Relaxed structures: Cmcm Hf3AlN(010) on Fm-3m RbBr(100)

4 cells of Hf3AlN(010) on 5 of RbBr(100), with [100] along [001]; the film is strained by +4.0% and −3.0% in the plane and −0.5% along its normal. The learned potential PET-MAD placed the film on the substrate, for up to three pairs of terminations. DFT then relaxed up to 6 Å on each side of the interface, with the rest of the substrate held and the rest of the film rigid, and the same atoms of each slab alone.

The interface (24 Al, 30 Br, 72 Hf, 24 N and 30 Rb atoms), relaxed in r2SCAN+rVV10:
180
Lattice="4.8483 4.8483 0 -14.5449 9.6966 0 0 0 50.4" pbc="T T F"
Rb -2.424 2.425 7.132
Rb 2.424 2.425 7.132
Br -4.849 4.847 7.132
Br -0.001 4.847 7.132
Br 4.847 4.847 7.132
Rb -7.272 7.273 7.132
Rb -2.424 7.273 7.132
Br -9.698 9.696 7.132
Br -4.849 9.696 7.132
Rb -7.272 12.121 7.132
Rb -4.837 4.857 10.546
Rb 0.011 4.857 10.546
Rb -14.534 9.705 10.546
Rb -9.685 9.705 10.546
Rb -4.837 9.705 10.546
Br -2.429 2.424 10.554
Br 2.419 2.424 10.554
Br -7.277 7.272 10.554
Br -2.429 7.273 10.554
Br -7.277 12.121 10.554
Br 0 0 13.986
Rb -2.424 2.424 13.986
Rb 2.424 2.424 13.986
Br -4.848 4.848 13.986
Br 0 4.848 13.986
Rb -7.272 7.272 13.986
Rb -2.424 7.272 13.986
Br -9.697 9.697 13.986
Br -4.848 9.697 13.986
Rb -7.272 12.121 13.986
Rb 0 0 17.414
Br -2.424 2.424 17.414
Br 2.424 2.424 17.414
Rb -4.848 4.848 17.414
Rb 0 4.848 17.414
Br -7.272 7.272 17.414
Br -2.424 7.272 17.414
Rb -9.697 9.697 17.414
Rb -4.848 9.697 17.414
Br -7.272 12.121 17.414
Rb -12.116 12.086 20.644
Br -0.034 4.84 20.797
Br 4.82 4.852 20.848
Br -9.691 9.624 20.794
Rb -2.438 2.395 20.898
Rb -2.416 7.204 20.939
Rb -7.316 7.262 20.911
Br -4.838 9.633 20.93
Br -4.892 4.832 20.994
Rb -7.323 12.102 20.986
Br -12.06 12.066 23.782
Rb 0.205 4.575 24.172
Rb -9.884 9.743 24.188
Rb -4.624 9.363 24.343
Rb -5.221 5.083 24.497
Rb -9.565 14.399 24.507
Br -7.558 7.451 24.564
Br -2.102 6.803 24.672
Br -7.196 11.887 24.677
Br -2.803 2.689 25.122
Hf -7.715 7.535 27.547
Hf -1.716 1.553 27.633
Hf -1.621 6.304 27.566
Hf -7.601 12.294 27.564
Hf -3.946 3.78 27.656
Hf 0.714 3.963 27.737
Hf -10.03 9.854 27.738
Hf -5.315 10.008 27.737
Hf -13.176 10.514 28.426
Hf -10.682 13.009 28.429
Hf -4.672 6.895 28.475
Hf -2.216 9.356 28.468
N -9.164 11.462 28.949
N -0.139 2.363 28.975
N 2.318 4.82 28.97
N -3.119 5.394 28.954
N -8.588 6.042 28.977
N -0.712 7.801 28.953
N -6.208 8.419 28.965
N -11.629 8.997 28.959
Hf -1.639 3.885 29.611
Hf 0.797 6.319 29.608
Hf -10.106 7.514 29.612
Hf -7.681 9.938 29.601
Hf -1.036 0.869 30.432
Hf 1.407 3.274 30.444
Hf -4.631 4.462 30.44
Hf -7.104 6.938 30.423
Hf -2.206 6.888 30.423
Hf -10.712 10.545 30.444
Hf -8.267 12.947 30.411
Hf -4.665 9.347 30.463
Al -2.835 2.666 31.82
Al -0.408 5.089 31.814
Al -4.654 6.904 31.825
Al -8.897 8.734 31.813
Al -2.223 9.336 31.825
Al -13.144 10.537 31.832
Al -6.473 11.149 31.815
Al -10.703 12.977 31.832
Hf -0.395 2.643 33.189
Hf -2.851 5.114 33.188
Hf 2.029 5.067 33.189
Hf -8.88 6.279 33.189
Hf -0.426 7.538 33.188
Hf -6.456 8.704 33.189
Hf -11.335 8.75 33.188
Hf -8.911 11.174 33.188
Hf -5.864 5.699 34.06
Hf -3.44 8.123 34.06
Hf -11.924 11.759 34.06
Hf -9.5 14.183 34.06
N -1.319 1.151 34.625
N 1.105 3.575 34.625
N -4.349 4.185 34.625
N -1.925 6.61 34.625
N -7.38 7.211 34.625
N -4.955 9.635 34.625
N -10.41 10.246 34.625
N -7.986 12.67 34.625
Hf -2.834 2.669 35.185
Hf -0.41 5.093 35.185
Hf -8.894 8.729 35.185
Hf -6.47 11.153 35.185
Hf 0.183 2.081 36.061
Hf 2.607 4.506 36.061
Hf -8.302 5.718 36.061
Hf -3.423 5.68 36.059
Hf -5.878 8.142 36.061
Hf -0.999 8.104 36.059
Hf -11.907 9.316 36.059
Hf -9.483 11.741 36.059
Al -1.621 3.877 37.411
Al 0.803 6.301 37.411
Al -10.105 7.513 37.411
Al -7.681 9.937 37.411
Al -5.862 5.698 37.469
Al -3.438 8.122 37.469
Al -11.922 11.758 37.469
Al -9.498 14.182 37.469
Hf -1.607 1.437 38.826
Hf -4.065 3.896 38.824
Hf 0.817 3.862 38.826
Hf -1.641 6.321 38.824
Hf -7.668 7.498 38.826
Hf -5.244 9.922 38.826
Hf -10.125 9.957 38.824
Hf -7.701 12.381 38.824
Hf -4.652 6.911 39.673
Hf -2.228 9.335 39.673
Hf -13.136 10.547 39.673
Hf -10.712 12.971 39.673
N -0.098 2.351 40.289
N 2.327 4.776 40.289
N -3.152 5.405 40.284
N -8.582 5.988 40.289
N -0.728 7.829 40.284
N -6.158 8.412 40.289
N -11.636 9.041 40.284
N -9.212 11.465 40.284
Hf -1.623 3.882 40.781
Hf 0.802 6.306 40.781
Hf -10.107 7.518 40.781
Hf -7.683 9.942 40.781
Hf -0.988 0.818 41.69
Hf 1.436 3.243 41.69
Hf -4.685 4.515 41.684
Hf -7.049 6.879 41.69
Hf -2.261 6.939 41.684
Hf -4.625 9.303 41.69
Hf -10.745 10.575 41.684
Hf -8.321 12.999 41.684
Al -2.836 2.671 43.013
Al -0.412 5.096 43.013
Al -8.896 8.732 43.013
Al -6.472 11.156 43.013
Al -4.651 6.908 43.267
Al -2.227 9.332 43.267
Al -13.135 10.544 43.267
Al -10.711 12.968 43.267

The strained slab of Cmcm Hf3AlN(010) alone (24 Al, 72 Hf and 24 N atoms), relaxed in r2SCAN+rVV10:
120
Lattice="4.8483 4.8483 0 -14.5449 9.6966 0 0 0 28.8" pbc="T T F"
Hf -1.693 1.521 6.611
Hf -3.973 3.804 6.61
Hf 0.731 3.944 6.61
Hf -1.551 6.227 6.61
Hf -7.753 7.582 6.61
Hf -10.034 9.864 6.61
Hf -5.33 10.004 6.61
Hf -7.61 12.288 6.61
Hf -4.652 6.904 7.416
Hf -2.228 9.329 7.417
Hf -13.136 10.541 7.416
Hf -10.712 12.965 7.417
N -0.122 2.374 7.902
N 2.303 4.798 7.901
N -3.121 5.374 7.902
N -8.606 6.01 7.901
N -0.697 7.799 7.901
N -6.182 8.435 7.902
N -11.606 9.011 7.901
N -9.182 11.435 7.901
Hf -1.622 3.874 8.557
Hf 0.802 6.299 8.556
Hf -10.106 7.51 8.556
Hf -7.682 9.935 8.557
Hf -1.032 0.861 9.384
Hf 1.393 3.285 9.384
Hf -4.635 4.464 9.385
Hf -7.092 6.921 9.384
Hf -2.211 6.888 9.385
Hf -4.668 9.345 9.384
Hf -10.696 10.524 9.385
Hf -8.272 12.948 9.385
Al -2.834 2.661 10.762
Al -0.409 5.086 10.762
Al -4.651 6.905 10.77
Al -8.894 8.722 10.762
Al -2.227 9.329 10.77
Al -13.136 10.541 10.77
Al -6.47 11.146 10.762
Al -10.712 12.965 10.77
Hf -0.394 2.638 12.133
Hf -2.85 5.109 12.132
Hf 2.03 5.062 12.133
Hf -8.879 6.274 12.133
Hf -0.425 7.533 12.132
Hf -11.334 8.745 12.132
Hf -6.455 8.698 12.133
Hf -8.91 11.169 12.132
Hf -5.863 5.694 13.005
Hf -3.439 8.118 13.005
Hf -11.923 11.754 13.005
Hf -9.499 14.178 13.005
N -1.318 1.146 13.57
N 1.106 3.57 13.57
N -4.348 4.18 13.569
N -1.924 6.604 13.569
N -7.379 7.206 13.57
N -4.954 9.63 13.57
N -10.409 10.241 13.569
N -7.985 12.665 13.569
Hf -2.833 2.664 14.13
Hf -0.409 5.088 14.13
Hf -8.893 8.724 14.13
Hf -6.469 11.148 14.13
Hf 0.184 2.076 15.006
Hf 2.608 4.5 15.006
Hf -8.301 5.712 15.006
Hf -3.422 5.675 15.003
Hf -5.877 8.137 15.006
Hf -0.998 8.099 15.003
Hf -11.906 9.311 15.003
Hf -9.482 11.735 15.003
Al -1.62 3.872 16.356
Al -5.861 5.693 16.413
Al 0.805 6.296 16.356
Al -10.104 7.508 16.356
Al -3.436 8.117 16.413
Al -7.68 9.932 16.356
Al -11.921 11.753 16.413
Al -9.497 14.177 16.413
Hf -1.606 1.432 17.771
Hf -4.064 3.891 17.768
Hf 0.818 3.856 17.771
Hf -1.64 6.315 17.768
Hf -7.667 7.493 17.771
Hf -5.242 9.917 17.771
Hf -10.124 9.952 17.768
Hf -7.7 12.376 17.768
Hf -4.651 6.905 18.617
Hf -2.227 9.33 18.617
Hf -13.135 10.542 18.617
Hf -10.711 12.966 18.617
N -0.096 2.346 19.234
N 2.328 4.77 19.234
N -3.151 5.4 19.229
N -8.581 5.982 19.234
N -0.727 7.824 19.229
N -6.157 8.407 19.234
N -11.635 9.036 19.229
N -9.211 11.46 19.229
Hf -1.621 3.877 19.725
Hf 0.803 6.301 19.725
Hf -10.106 7.513 19.725
Hf -7.682 9.937 19.725
Hf -0.987 0.813 20.634
Hf 1.437 3.237 20.634
Hf -4.684 4.51 20.629
Hf -7.048 6.874 20.634
Hf -2.26 6.934 20.629
Hf -4.624 9.298 20.634
Hf -10.744 10.57 20.629
Hf -8.32 12.994 20.629
Al -2.835 2.666 21.957
Al -0.411 5.091 21.957
Al -8.895 8.727 21.957
Al -6.471 11.151 21.957
Al -4.65 6.903 22.211
Al -2.226 9.327 22.211
Al -13.134 10.539 22.211
Al -10.71 12.963 22.211

The interface (24 Al, 30 Br, 72 Hf, 24 N and 30 Rb atoms), relaxed in r2SCAN+rVV10:
180
Lattice="4.8483 4.8483 0 -14.5449 9.6966 0 0 0 50.4" pbc="T T F"
Rb -2.424 2.425 6.577
Rb 2.424 2.425 6.577
Br -4.849 4.847 6.577
Br -0.001 4.847 6.577
Br 4.847 4.847 6.577
Rb -7.272 7.273 6.577
Rb -2.424 7.273 6.577
Br -9.698 9.696 6.577
Br -4.849 9.696 6.577
Rb -7.272 12.121 6.577
Br -2.429 2.424 9.999
Br 2.419 2.424 9.999
Rb -4.837 4.857 9.992
Rb 0.011 4.857 9.992
Br -7.277 7.272 9.999
Br -2.429 7.273 9.999
Rb -14.534 9.705 9.992
Rb -9.685 9.705 9.992
Rb -4.837 9.705 9.992
Br -7.277 12.121 9.999
Br 0 0 13.431
Rb -2.424 2.424 13.431
Rb 2.424 2.424 13.431
Br -4.848 4.848 13.431
Br 0 4.848 13.431
Rb -7.272 7.272 13.431
Rb -2.424 7.272 13.431
Br -9.697 9.697 13.431
Br -4.848 9.697 13.431
Rb -7.272 12.121 13.431
Rb 0 0 16.86
Br -2.424 2.424 16.86
Br 2.424 2.424 16.86
Rb -4.848 4.848 16.86
Rb 0 4.848 16.86
Br -7.272 7.272 16.86
Br -2.424 7.272 16.86
Rb -9.697 9.697 16.86
Rb -4.848 9.697 16.86
Br -7.272 12.121 16.86
Br -0.009 4.824 20.161
Br -4.853 9.665 20.184
Rb -2.435 2.399 20.285
Rb -7.278 7.24 20.289
Rb -2.428 7.245 20.301
Br -9.67 9.66 20.328
Rb -12.096 12.086 20.272
Rb -7.292 12.129 20.272
Br 4.833 4.854 20.384
Br -4.856 4.824 20.46
Rb -0.102 4.853 23.415
Rb -4.743 9.503 23.456
Br 2.313 2.519 23.597
Br -7.099 11.931 23.598
Br -2.41 7.196 23.694
Rb -9.878 9.869 23.838
Br -2.305 2.192 23.885
Br -7.502 7.394 23.903
Rb -9.477 14.313 24.053
Rb -4.87 4.798 24.624
Al -2.038 1.855 26.415
Al -7.992 7.805 26.411
Al 0.416 4.206 26.697
Al -5.663 10.29 26.662
Hf 0.347 1.829 28.163
Hf -1.985 4.165 28.182
Hf 2.807 4.293 28.155
Hf -8.098 5.498 28.174
Hf 0.481 6.62 28.172
Hf -10.412 7.813 28.152
Hf -5.701 7.885 28.181
Hf -8.021 10.205 28.159
Hf -11.093 10.884 29.044
Hf -8.673 13.312 29.04
Hf -5.037 4.827 29.06
Hf -2.612 7.253 29.065
N 1.941 2.7 29.521
N 4.352 5.132 29.542
N -1.102 5.744 29.538
N -4.121 8.762 29.538
N -9.576 9.365 29.536
N -7.159 11.801 29.519
N -3.518 3.308 29.563
N -6.556 6.346 29.56
Hf 0.419 4.22 30.133
Hf -5.642 10.281 30.14
Hf -2.006 1.796 30.189
Hf -8.067 7.857 30.189
Hf 1.008 1.214 31.005
Hf 3.425 3.632 31.003
Hf -2.587 4.809 31.022
Hf -0.168 7.226 31.018
Hf -5.054 7.275 31.02
Hf -11.079 8.438 31.001
Hf -2.636 9.694 31.017
Hf -8.648 10.87 31.002
Al -0.783 3.016 32.374
Al -5.037 4.826 32.4
Al 1.623 5.421 32.374
Al -9.288 6.637 32.376
Al -2.611 7.253 32.402
Al -6.847 9.079 32.376
Al -11.093 10.885 32.395
Al -8.673 13.313 32.395
Hf -0.778 0.56 33.76
Hf -3.233 3.031 33.759
Hf 1.646 2.985 33.76
Hf -0.809 5.455 33.759
Hf -6.839 6.621 33.76
Hf -4.414 9.045 33.76
Hf -9.294 9.091 33.759
Hf -6.87 11.516 33.759
Hf -3.823 6.04 34.631
Hf -1.399 8.464 34.631
Hf -12.307 9.676 34.631
Hf -9.883 12.1 34.631
N 0.722 1.492 35.196
N 3.146 3.916 35.196
N -2.308 4.527 35.196
N 0.116 6.951 35.196
N -5.338 7.552 35.196
N -10.793 8.163 35.196
N -2.914 9.977 35.196
N -8.368 10.587 35.196
Hf -0.792 3.01 35.757
Hf 1.632 5.434 35.757
Hf -9.277 6.646 35.757
Hf -6.853 9.07 35.757
Hf 2.224 2.423 36.632
Hf -3.806 3.597 36.63
Hf 4.648 4.847 36.632
Hf -1.382 6.021 36.63
Hf -6.26 6.059 36.632
Hf -3.836 8.483 36.632
Hf -9.866 9.658 36.63
Hf -7.442 12.082 36.63
Al -2.003 1.794 37.982
Al 0.421 4.218 37.982
Al -3.82 6.039 38.04
Al -8.064 7.854 37.982
Al -1.396 8.463 38.04
Al -12.305 9.675 38.04
Al -5.64 10.278 37.982
Al -9.881 12.099 38.04
Hf 0.436 1.777 39.392
Hf -2.025 4.238 39.394
Hf 2.86 4.201 39.392
Hf -8.049 5.413 39.392
Hf 0.399 6.662 39.394
Hf -5.625 7.837 39.392
Hf -10.51 7.874 39.394
Hf -8.085 10.298 39.394
Hf -5.034 4.827 40.257
Hf -2.61 7.251 40.257
Hf -11.095 10.887 40.257
Hf -8.671 13.311 40.257
N 1.941 2.696 40.838
N -3.532 3.32 40.835
N 4.365 5.12 40.838
N -1.108 5.744 40.835
N -6.543 6.332 40.838
N -4.119 8.757 40.838
N -9.592 9.38 40.835
N -7.168 11.804 40.835
Hf -2.007 1.796 41.326
Hf 0.417 4.22 41.326
Hf -8.068 7.857 41.326
Hf -5.644 10.281 41.326
Hf 1.05 1.163 42.244
Hf 3.474 3.587 42.244
Hf -2.639 4.851 42.247
Hf -5.011 7.223 42.244
Hf -0.215 7.276 42.247
Hf -11.123 8.488 42.247
Hf -2.587 9.647 42.244
Hf -8.699 10.912 42.247
Al -5.034 4.83 43.833
Al -2.61 7.254 43.833
Al -11.094 10.89 43.833
Al -8.67 13.315 43.833

The strained slab of Cmcm Hf3AlN(010) alone (24 Al, 72 Hf and 24 N atoms), relaxed in r2SCAN+rVV10:
120
Lattice="4.8483 4.8483 0 -14.5449 9.6966 0 0 0 30.72" pbc="T T F"
Al -2.003 1.795 6.765
Al 0.422 4.22 6.765
Al -8.062 7.856 6.765
Al -5.639 10.279 6.765
Hf 0.388 1.829 8.324
Hf -1.968 4.186 8.324
Hf 2.812 4.253 8.324
Hf -8.097 5.465 8.324
Hf 0.455 6.61 8.324
Hf -10.453 7.822 8.324
Hf -5.672 7.889 8.324
Hf -8.029 10.247 8.324
Hf -5.032 4.826 9.242
Hf -2.609 7.25 9.242
Hf -11.093 10.886 9.242
Hf -8.669 13.31 9.242
N 1.939 2.702 9.701
N -3.52 3.313 9.701
N 4.364 5.126 9.701
N -1.096 5.737 9.701
N -6.545 6.338 9.701
N -4.121 8.762 9.701
N -9.581 9.374 9.701
N -7.157 11.798 9.701
Hf -2.002 1.795 10.301
Hf 0.422 4.219 10.301
Hf -8.063 7.856 10.301
Hf -5.639 10.28 10.301
Hf 1.003 1.214 11.179
Hf 3.427 3.638 11.179
Hf -2.584 4.801 11.179
Hf -0.16 7.225 11.179
Hf -5.057 7.274 11.179
Hf -11.068 8.437 11.179
Hf -2.633 9.698 11.179
Hf -8.644 10.861 11.179
Al -0.79 3.007 12.528
Al 1.634 5.431 12.528
Al -9.275 6.643 12.528
Al -6.851 9.067 12.528
Al -5.032 4.826 12.557
Al -2.608 7.25 12.557
Al -11.093 10.886 12.557
Al -8.668 13.31 12.557
Hf -0.775 0.559 13.921
Hf -3.231 3.03 13.92
Hf 1.649 2.983 13.921
Hf -0.806 5.454 13.92
Hf -6.836 6.62 13.921
Hf -4.412 9.044 13.921
Hf -9.291 9.09 13.92
Hf -6.867 11.514 13.92
Hf -3.82 6.039 14.793
Hf -1.396 8.463 14.793
Hf -12.304 9.675 14.793
Hf -9.88 12.099 14.793
N 0.725 1.491 15.358
N 3.149 3.915 15.358
N -2.305 4.526 15.357
N 0.119 6.95 15.357
N -5.335 7.551 15.358
N -10.79 8.162 15.357
N -2.911 9.975 15.358
N -8.366 10.586 15.357
Hf -0.79 3.009 15.918
Hf 1.635 5.433 15.918
Hf -9.274 6.645 15.918
Hf -6.85 9.069 15.918
Hf 2.227 2.421 16.794
Hf -3.803 3.596 16.792
Hf 4.651 4.846 16.794
Hf -1.379 6.02 16.792
Hf -6.258 6.058 16.794
Hf -3.833 8.482 16.794
Hf -9.863 9.656 16.792
Hf -7.439 12.081 16.792
Al -2.001 1.793 18.144
Al 0.424 4.217 18.144
Al -8.061 7.853 18.144
Al -5.637 10.277 18.144
Al -3.817 6.038 18.202
Al -1.393 8.462 18.202
Al -12.302 9.674 18.202
Al -9.878 12.098 18.202
Hf 0.439 1.776 19.554
Hf -2.022 4.236 19.555
Hf 2.863 4.2 19.554
Hf -8.046 5.412 19.554
Hf 0.402 6.661 19.555
Hf -5.622 7.836 19.554
Hf -10.507 7.873 19.555
Hf -8.082 10.297 19.555
Hf -5.031 4.825 20.419
Hf -2.607 7.25 20.419
Hf -11.092 10.886 20.419
Hf -8.668 13.31 20.419
N 1.944 2.695 20.999
N -3.529 3.318 20.997
N 4.368 5.119 20.999
N -1.105 5.743 20.997
N -6.541 6.331 20.999
N -4.116 8.755 20.999
N -9.589 9.379 20.997
N -7.165 11.803 20.997
Hf -2.004 1.795 21.487
Hf 0.42 4.219 21.487
Hf -8.065 7.855 21.487
Hf -5.641 10.28 21.487
Hf 1.052 1.162 22.405
Hf 3.477 3.586 22.405
Hf -2.636 4.85 22.408
Hf -5.008 7.222 22.405
Hf -0.212 7.274 22.408
Hf -11.121 8.486 22.408
Hf -2.584 9.646 22.405
Hf -8.696 10.911 22.408
Al -5.031 4.829 23.995
Al -2.607 7.253 23.995
Al -11.091 10.889 23.995
Al -8.667 13.313 23.995

The interface (24 Al, 30 Br, 72 Hf, 24 N and 30 Rb atoms), relaxed in r2SCAN+rVV10:
180
Lattice="4.8483 4.8483 0 -14.5449 9.6966 0 0 0 50.4" pbc="T T F"
Rb -2.424 2.425 7.302
Rb 2.424 2.425 7.302
Br -4.849 4.847 7.301
Br -0.001 4.847 7.301
Br 4.847 4.847 7.301
Rb -7.272 7.273 7.302
Rb -2.424 7.273 7.302
Br -9.698 9.696 7.301
Br -4.849 9.696 7.301
Rb -7.272 12.121 7.302
Br -2.429 2.424 10.724
Br 2.419 2.424 10.724
Rb -4.837 4.857 10.716
Rb 0.011 4.857 10.716
Br -7.277 7.272 10.724
Br -2.429 7.273 10.724
Rb -14.534 9.705 10.716
Rb -9.685 9.705 10.716
Rb -4.837 9.705 10.716
Br -7.277 12.121 10.724
Br 0 0 14.156
Rb -2.424 2.424 14.156
Rb 2.424 2.424 14.156
Br -4.848 4.848 14.156
Br 0 4.848 14.156
Rb -7.272 7.272 14.156
Rb -2.424 7.272 14.156
Br -9.697 9.697 14.156
Br -4.848 9.697 14.156
Rb -7.272 12.121 14.156
Rb 0 0 17.584
Br -2.424 2.424 17.584
Br 2.424 2.424 17.584
Rb -4.848 4.848 17.584
Rb 0 4.848 17.584
Br -7.272 7.272 17.584
Br -2.424 7.272 17.584
Rb -9.697 9.697 17.584
Rb -4.848 9.697 17.584
Br -7.272 12.121 17.584
Rb -2.41 2.403 20.884
Rb -7.287 7.275 20.888
Br -4.845 4.843 20.968
Br 0.01 4.831 21.046
Rb -2.419 7.266 21.054
Br -9.706 9.694 21.129
Br -4.857 9.694 21.052
Br -9.688 14.53 21.13
Rb -12.1 12.093 21.164
Rb -7.293 12.13 21.16
Br -2.543 2.541 24.092
Br -7.171 7.161 24.101
Rb -4.836 4.863 24.39
Rb -0.025 4.872 24.556
Rb -4.805 9.645 24.573
Rb -0.291 0.291 24.784
Rb -9.433 9.422 24.786
Br -2.403 7.28 25.081
Br -11.722 11.723 25.167
Br -7.709 12.55 25.204
Al -0.744 2.96 27.568
Al 1.884 5.585 27.567
Al -9.002 6.767 27.568
Al -6.773 8.996 27.57
Al -11.025 11.035 27.635
Al -8.412 13.238 27.636
Al -2.408 7.324 27.662
Al -4.896 4.838 27.831
Hf -0.586 0.579 28.976
Hf -3.087 3.076 29.045
Hf 1.746 3.097 28.97
Hf -0.6 5.447 28.978
Hf -6.659 6.648 29.043
Hf -9.154 9.149 28.976
Hf -4.287 9.133 28.977
Hf -6.639 11.482 28.974
Hf -3.637 6.098 29.918
Hf -12.142 9.713 29.851
Hf -9.718 12.137 29.859
Hf -1.255 8.48 29.953
N 0.9 1.534 30.379
N 3.308 3.943 30.381
N -2.137 4.567 30.41
N -7.606 5.164 30.416
N 0.278 6.977 30.417
N -5.167 7.596 30.409
N -10.64 8.195 30.381
N -8.199 10.633 30.383
Hf -0.625 3.039 30.97
Hf 1.804 5.466 30.971
Hf -9.116 6.69 30.972
Hf -6.695 9.109 30.97
Hf -0.042 0.038 31.843
Hf 2.377 2.466 31.839
Hf -9.697 9.691 31.844
Hf -7.268 12.112 31.841
Hf -3.624 3.623 31.884
Hf -1.202 6.039 31.861
Hf -6.111 6.111 31.883
Hf -3.695 8.533 31.861
Al -1.84 1.832 33.202
Al 0.584 4.257 33.202
Al -7.9 7.893 33.202
Al -5.476 10.317 33.202
Al -3.657 6.077 33.259
Al -1.233 8.502 33.259
Al -12.141 9.714 33.259
Al -9.717 12.138 33.259
Hf 0.598 1.811 34.612
Hf 3.022 4.235 34.612
Hf -1.858 4.282 34.611
Hf -7.887 5.447 34.612
Hf 0.566 6.706 34.611
Hf -10.342 7.918 34.611
Hf -5.463 7.871 34.612
Hf -7.918 10.342 34.611
Hf -4.871 4.866 35.484
Hf -2.447 7.291 35.484
Hf -10.932 10.927 35.484
Hf -8.507 13.351 35.484
N -0.326 0.319 36.049
N 2.098 2.743 36.049
N -3.357 3.353 36.048
N -0.933 5.777 36.048
N -6.387 6.379 36.049
N -3.963 8.803 36.049
N -9.417 9.414 36.048
N -6.993 11.838 36.048
Hf -1.841 1.837 36.609
Hf 0.583 4.261 36.609
Hf -7.901 7.897 36.609
Hf -5.477 10.321 36.609
Hf 1.176 1.249 37.485
Hf 3.6 3.673 37.485
Hf -2.43 4.848 37.483
Hf -7.309 4.885 37.485
Hf -4.885 7.309 37.485
Hf -0.006 7.272 37.483
Hf -10.915 8.484 37.483
Hf -8.491 10.908 37.483
Al -0.627 3.045 38.83
Al -4.867 4.865 38.84
Al 1.797 5.47 38.83
Al -9.112 6.682 38.83
Al -2.442 7.289 38.84
Al -6.688 9.106 38.83
Al -10.927 10.925 38.84
Al -8.503 13.35 38.84
Hf -0.629 0.62 40.252
Hf -3.055 3.047 40.254
Hf 1.795 3.045 40.252
Hf -0.631 5.471 40.254
Hf -6.69 6.681 40.252
Hf -9.115 9.107 40.254
Hf -4.266 9.105 40.252
Hf -6.691 11.531 40.254
Hf -3.657 6.079 41.023
Hf -1.233 8.503 41.023
Hf -12.142 9.715 41.023
Hf -9.717 12.139 41.023
N 0.909 1.508 41.693
N 3.333 3.933 41.693
N -2.17 4.585 41.694
N -7.575 5.145 41.693
N 0.254 7.009 41.694
N -5.151 7.569 41.693
N -10.654 8.221 41.694
N -8.23 10.646 41.694
Hf -0.629 3.046 42.26
Hf 1.795 5.47 42.26
Hf -9.114 6.682 42.26
Hf -6.689 9.106 42.26
Hf -3.753 3.746 43.026
Hf -5.989 5.985 43.025
Hf -1.329 6.17 43.026
Hf -3.565 8.409 43.025
Hf -9.814 9.807 43.026
Hf -12.05 12.045 43.025
Hf -7.389 12.231 43.026
Hf -9.626 14.47 43.025

The strained slab of Cmcm Hf3AlN(010) alone (24 Al, 72 Hf and 24 N atoms), relaxed in r2SCAN+rVV10:
120
Lattice="4.8483 4.8483 0 -14.5449 9.6966 0 0 0 28.8" pbc="T T F"
Al -0.625 3.056 6.658
Al 1.793 5.474 6.67
Al -9.113 6.684 6.663
Al -6.688 9.118 6.663
Al -4.787 4.954 6.945
Al -2.529 7.214 6.945
Al -11.007 10.854 6.945
Al -8.429 13.434 6.945
Hf -0.633 0.65 8.166
Hf -3.031 3.049 8.166
Hf 1.776 3.056 8.168
Hf -0.626 5.458 8.168
Hf -6.694 6.709 8.166
Hf -9.106 9.094 8.166
Hf -4.284 9.118 8.168
Hf -6.67 11.533 8.167
Hf -1.233 8.507 9.053
Hf -9.719 12.145 9.056
Hf -3.659 6.084 9.166
Hf -12.142 9.719 9.162
N 0.878 1.547 9.587
N 3.31 3.964 9.567
N -2.135 4.559 9.588
N -7.597 5.175 9.565
N 0.282 6.992 9.566
N -5.184 7.609 9.589
N -10.617 8.195 9.588
N -8.203 10.628 9.565
Hf -0.628 3.053 10.173
Hf 1.795 5.477 10.159
Hf -9.11 6.686 10.166
Hf -6.692 9.116 10.166
Hf -0.061 0.047 11.039
Hf 2.379 2.487 11.039
Hf -3.635 3.619 11.039
Hf -6.121 6.107 11.038
Hf -1.194 6.061 11.039
Hf -3.681 8.547 11.039
Hf -9.68 9.696 11.038
Hf -7.271 12.105 11.039
Al -1.84 1.839 12.387
Al 0.584 4.263 12.387
Al -3.657 6.084 12.445
Al -7.901 7.9 12.387
Al -1.233 8.508 12.445
Al -12.142 9.721 12.445
Al -5.476 10.324 12.387
Al -9.717 12.145 12.445
Hf 0.597 1.818 13.798
Hf 3.021 4.242 13.798
Hf -1.858 4.288 13.797
Hf -7.887 5.454 13.798
Hf 0.566 6.713 13.797
Hf -10.342 7.925 13.797
Hf -5.463 7.878 13.798
Hf -7.918 10.349 13.797
Hf -4.871 4.873 14.669
Hf -2.447 7.297 14.669
Hf -10.932 10.934 14.669
Hf -8.508 13.358 14.669
N -0.327 0.325 15.234
N 2.098 2.75 15.234
N -3.357 3.36 15.234
N -0.933 5.784 15.234
N -6.387 6.386 15.234
N -3.963 8.81 15.234
N -9.417 9.42 15.234
N -6.993 11.844 15.234
Hf -1.841 1.843 15.795
Hf 0.583 4.268 15.795
Hf -7.902 7.904 15.795
Hf -5.477 10.328 15.795
Hf 1.175 1.256 16.671
Hf 3.599 3.68 16.671
Hf -7.309 4.892 16.671
Hf -2.43 4.855 16.668
Hf -4.885 7.316 16.671
Hf -0.006 7.279 16.668
Hf -10.915 8.491 16.668
Hf -8.491 10.915 16.668
Al -0.628 3.052 18.016
Al -4.867 4.872 18.025
Al 1.796 5.476 18.016
Al -9.112 6.688 18.016
Al -2.443 7.296 18.025
Al -6.688 9.113 18.016
Al -10.927 10.932 18.025
Al -8.503 13.356 18.025
Hf -0.63 0.627 19.438
Hf -3.055 3.054 19.44
Hf 1.795 3.051 19.438
Hf -0.631 5.478 19.44
Hf -6.69 6.687 19.438
Hf -9.116 9.114 19.44
Hf -4.266 9.112 19.438
Hf -6.691 11.538 19.44
Hf -3.657 6.085 20.209
Hf -1.233 8.509 20.209
Hf -12.142 9.722 20.209
Hf -9.718 12.146 20.209
N 0.909 1.515 20.878
N 3.333 3.939 20.878
N -2.17 4.592 20.88
N -7.576 5.151 20.878
N 0.254 7.016 20.88
N -5.152 7.575 20.878
N -10.655 8.228 20.88
N -8.231 10.652 20.88
Hf -0.629 3.053 21.446
Hf 1.795 5.477 21.446
Hf -9.114 6.689 21.446
Hf -6.69 9.113 21.446
Hf -3.753 3.753 22.212
Hf -5.989 5.992 22.21
Hf -1.329 6.177 22.212
Hf -3.565 8.416 22.21
Hf -9.814 9.813 22.212
Hf -12.05 12.052 22.21
Hf -7.39 12.238 22.212
Hf -9.626 14.476 22.21
